Relaxed structures: R-3m NaInSe2(01-12) on F-43m GaAs(111)B

2 cells of NaInSe2(01-12) on 4 of GaAs(111)B, with [2-1-10] along [10-1]; the film is strained by +0.4% and −4.8% in the plane and +1.6% along its normal. The learned potential PET-MAD placed the film on the substrate, for up to three pairs of terminations. DFT then relaxed up to 6 Å on each side of the interface, with the rest of the substrate held and the rest of the film rigid, and the same atoms of each slab alone.

The interface (28 As, 28 Ga, 14 In, 14 Na and 28 Se atoms), relaxed in r2SCAN+rVV10:
112
Lattice="7.9899 0 0 -3.9949 6.9194 0 0 0 60.48" pbc="T T F"
As -2.003 5.761 6.707
Ga -2.003 3.704 8.265
Ga -3.782 6.794 8.274
Ga -0.223 6.79 8.276
As 5.984 1.148 8.794
Ga 1.994 3.463 9.149
As 1.994 1.129 9.413
As -0.03 4.619 9.414
As 4.017 4.624 9.417
Ga 5.992 1.155 11.511
Ga 1.997 1.166 11.835
Ga 0.011 4.606 11.835
Ga 3.985 4.607 11.838
As 0 2.307 12.569
As 3.995 2.307 12.569
As -1.998 5.766 12.569
As 1.998 5.766 12.569
Ga 0 2.307 15.016
Ga 3.995 2.307 15.016
Ga -1.998 5.766 15.016
Ga 1.998 5.766 15.016
As 0 0 15.831
As 3.995 0 15.831
As -1.997 3.46 15.831
As 1.997 3.46 15.831
Ga 0 0 18.277
Ga 3.995 0 18.277
Ga -1.997 3.46 18.277
Ga 1.997 3.46 18.277
As 1.998 1.153 19.093
As 5.992 1.153 19.093
As 0 4.613 19.093
As 3.995 4.613 19.093
Ga 1.998 1.153 21.539
Ga 5.992 1.153 21.539
Ga 0 4.613 21.539
Ga 3.995 4.613 21.539
As 0 2.307 22.355
As 3.995 2.307 22.355
As -1.998 5.766 22.355
As 1.998 5.766 22.355
Ga -0.002 2.295 24.776
Ga 3.992 2.308 24.798
Ga -2.003 5.773 24.815
Ga 1.992 5.772 24.815
As -0.007 0.014 25.632
As 3.989 0.012 25.617
As -1.983 3.448 25.614
As 1.978 3.447 25.615
Ga -0.011 0.162 28.089
Ga 3.985 0.168 28.054
Ga 1.931 3.315 28.063
Ga 6.05 3.322 28.062
As 3.988 4.606 28.557
Se -0.004 4.685 28.891
As 1.993 1.128 29.165
As 5.977 1.135 29.16
Se 3.979 4.925 30.903
In -0.004 3.06 31.836
Na 1.906 6.669 31.946
Na -1.955 6.673 31.964
In 3.998 3.15 32.749
Se 1.972 2.032 33.849
Se 6.017 2.024 33.851
Se -0.006 5.331 33.931
Se 3.989 5.431 34.142
Na 3.996 0.782 35.578
In -1.966 4.317 35.581
In 1.942 4.317 35.581
Na 0.005 0.859 35.688
Se -0.025 3.242 37.196
Se 3.97 3.242 37.196
Se -1.99 6.43 37.318
Se 2.005 6.43 37.318
Na 1.988 1.895 38.919
Na 5.983 1.895 38.919
In -0.007 5.354 38.918
In 3.988 5.354 38.918
Se -2.022 4.279 40.518
Se 1.973 4.279 40.518
Se 0.008 0.547 40.639
Se 4.003 0.547 40.639
Na -0.009 2.932 42.24
Na 3.986 2.932 42.24
In -2.005 6.391 42.24
In 1.99 6.391 42.24
Se -0.025 5.316 43.84
Se 3.97 5.316 43.84
Se 2.005 1.584 43.961
Se 6 1.584 43.961
In -0.007 0.508 45.561
In 3.988 0.508 45.561
Na -2.007 3.968 45.562
Na 1.988 3.968 45.562
Se -2.022 6.352 47.161
Se 1.973 6.352 47.161
Se 0.008 2.62 47.282
Se 4.003 2.62 47.282
In 1.996 1.585 48.88
In 5.991 1.585 48.88
Na -0.013 4.969 48.868
Na 3.981 4.969 48.868
Se -0.009 0.41 50.388
Se 3.986 0.41 50.388
Se -2.003 3.736 50.672
Se 1.992 3.736 50.672
In -0.016 2.372 52.203
In 3.978 2.372 52.203
Na -2.004 6.205 52.231
Na 1.991 6.205 52.231
Se 1.981 1.74 53.799
Se 5.976 1.74 53.799

The strained slab of R-3m NaInSe2(01-12) alone (14 In, 14 Na and 28 Se atoms), relaxed in r2SCAN+rVV10:
56
Lattice="7.9899 0 0 -3.9949 6.9194 0 0 0 38.4" pbc="T T F"
Se 0.044 5.264 7.643
Se 4.039 5.267 7.645
Na 0.005 0.83 9.173
Na 3.999 0.828 9.172
In -1.962 4.666 9.243
In 2.033 4.666 9.243
Se -0.021 3.304 10.774
Se 3.974 3.304 10.771
Se -1.999 6.634 11.042
Se 1.996 6.634 11.042
Na 1.993 2.074 12.571
Na 5.989 2.074 12.571
In -0.014 5.455 12.558
In 3.981 5.455 12.558
Se -2.025 4.417 14.156
Se 1.97 4.417 14.156
Se 0.005 0.685 14.277
Se 4 0.685 14.277
Na -0.011 3.069 15.879
Na 3.983 3.069 15.879
In -2.007 6.528 15.878
In 1.988 6.528 15.878
Se -0.027 5.453 17.478
Se 3.968 5.453 17.478
Se 2.003 1.721 17.599
Se 5.998 1.721 17.599
In -0.01 0.645 19.2
In 3.985 0.645 19.2
Na -2.009 4.106 19.2
Na 1.986 4.106 19.2
Se -2.024 6.49 20.8
Se 1.97 6.49 20.8
Se 0.005 2.758 20.921
Se 4 2.758 20.921
In 1.988 1.682 22.521
In 5.983 1.682 22.521
Na -0.011 5.142 22.522
Na 3.984 5.142 22.522
Se -0.027 0.607 24.121
Se 3.968 0.607 24.121
Se -1.992 3.795 24.242
Se 2.003 3.795 24.242
In -0.003 2.759 25.84
In 3.991 2.759 25.84
Na -2.013 6.143 25.828
Na 1.982 6.143 25.828
Se 1.986 1.584 27.348
Se 5.981 1.584 27.348
Se -0.008 4.91 27.632
Se 3.987 4.91 27.632
Na -0.009 0.46 29.191
Na 3.986 0.46 29.191
In -2.016 3.546 29.163
In 1.979 3.546 29.163
Se -0.019 2.914 30.759
Se 3.976 2.914 30.759

The interface (28 As, 28 Ga, 14 In, 14 Na and 28 Se atoms), relaxed in r2SCAN+rVV10:
112
Lattice="7.9899 0 0 -3.9949 6.9194 0 0 0 60.48" pbc="T T F"
Ga 3.992 2.481 7.422
Ga -2.154 5.673 7.422
Ga 2.153 5.671 7.418
As -0.003 0.291 7.506
As -1.746 3.308 7.504
As 1.741 3.31 7.503
As 0 6.915 7.566
Ga 0.002 0.004 9.987
Ga -1.991 3.454 9.987
Ga 1.993 3.455 9.984
Ga 0.003 6.918 10.062
As 3.996 4.611 10.841
As 1.993 1.155 10.851
As 6.001 1.155 10.852
As 0.002 4.604 10.851
Ga 1.998 1.153 13.288
Ga 5.992 1.153 13.288
Ga 0 4.613 13.288
Ga 3.995 4.613 13.288
As 0 2.307 14.104
As 3.995 2.307 14.104
As -1.998 5.766 14.104
As 1.998 5.766 14.104
Ga 0 2.307 16.55
Ga 3.995 2.307 16.55
Ga -1.998 5.766 16.55
Ga 1.998 5.766 16.55
As 0 0 17.366
As 3.995 0 17.366
As -1.997 3.46 17.366
As 1.997 3.46 17.366
Ga 0 0 19.812
Ga 3.995 0 19.812
Ga -1.997 3.46 19.812
Ga 1.997 3.46 19.812
As 1.998 1.153 20.627
As 5.992 1.153 20.627
As 0 4.613 20.627
As 3.995 4.613 20.627
Ga 1.998 1.153 23.074
Ga 5.992 1.153 23.074
Ga 0 4.613 23.074
Ga 3.995 4.613 23.074
As 1.998 5.768 23.805
As -1.998 5.758 23.863
As 0.002 2.308 23.955
As 3.99 2.308 23.953
Ga 2.012 5.765 26.202
Ga -1.99 5.629 26.302
Ga -0.129 2.489 26.451
Ga 4.101 2.482 26.451
As 0.029 0.033 26.971
As 3.988 0.026 26.963
As 1.989 3.555 27.247
As -2.01 3.537 27.553
Se 0.015 6.306 29.286
Se 3.945 6.311 29.291
Ga 1.983 4.818 29.367
In -2.01 4.363 31.081
Na -0.048 1.015 31.599
Na 4.027 1.016 31.593
In 1.989 4.252 31.908
Se -0.047 3.3 33.224
Se 4.024 3.299 33.225
Se -2.002 6.541 33.185
Se 1.991 6.571 33.235
Na 1.993 1.996 34.858
Na 5.989 2.009 34.922
In -0.057 5.511 34.857
In 4.017 5.514 34.854
Se -2.027 4.443 36.453
Se 1.968 4.443 36.453
Se 0.003 0.711 36.574
Se 3.998 0.711 36.574
Na -0.014 3.095 38.175
Na 3.981 3.095 38.175
In -2.01 6.554 38.175
In 1.985 6.554 38.175
Se -0.03 5.48 39.775
Se 3.965 5.48 39.775
Se 2 1.748 39.896
Se 5.995 1.748 39.896
In -0.012 0.672 41.496
In 3.983 0.672 41.496
Na -2.011 4.132 41.497
Na 1.983 4.132 41.497
Se -2.027 6.516 43.096
Se 1.968 6.516 43.096
Se 0.003 2.784 43.217
Se 3.998 2.784 43.217
In 1.985 1.708 44.818
In 5.98 1.708 44.818
Na -0.014 5.169 44.819
Na 3.981 5.169 44.819
Se -0.03 0.633 46.418
Se 3.965 0.633 46.418
Se -1.995 3.821 46.539
Se 2 3.821 46.539
In -0.006 2.785 48.137
In 3.989 2.785 48.137
Na -2.016 6.17 48.124
Na 1.979 6.17 48.124
Se 1.983 1.61 49.645
Se 5.978 1.61 49.645
Se -0.011 4.936 49.928
Se 3.984 4.936 49.928
Na -0.011 0.486 51.487
Na 3.984 0.486 51.487
In -2.019 3.572 51.46
In 1.976 3.572 51.46
Se -0.022 2.94 53.055
Se 3.973 2.94 53.055
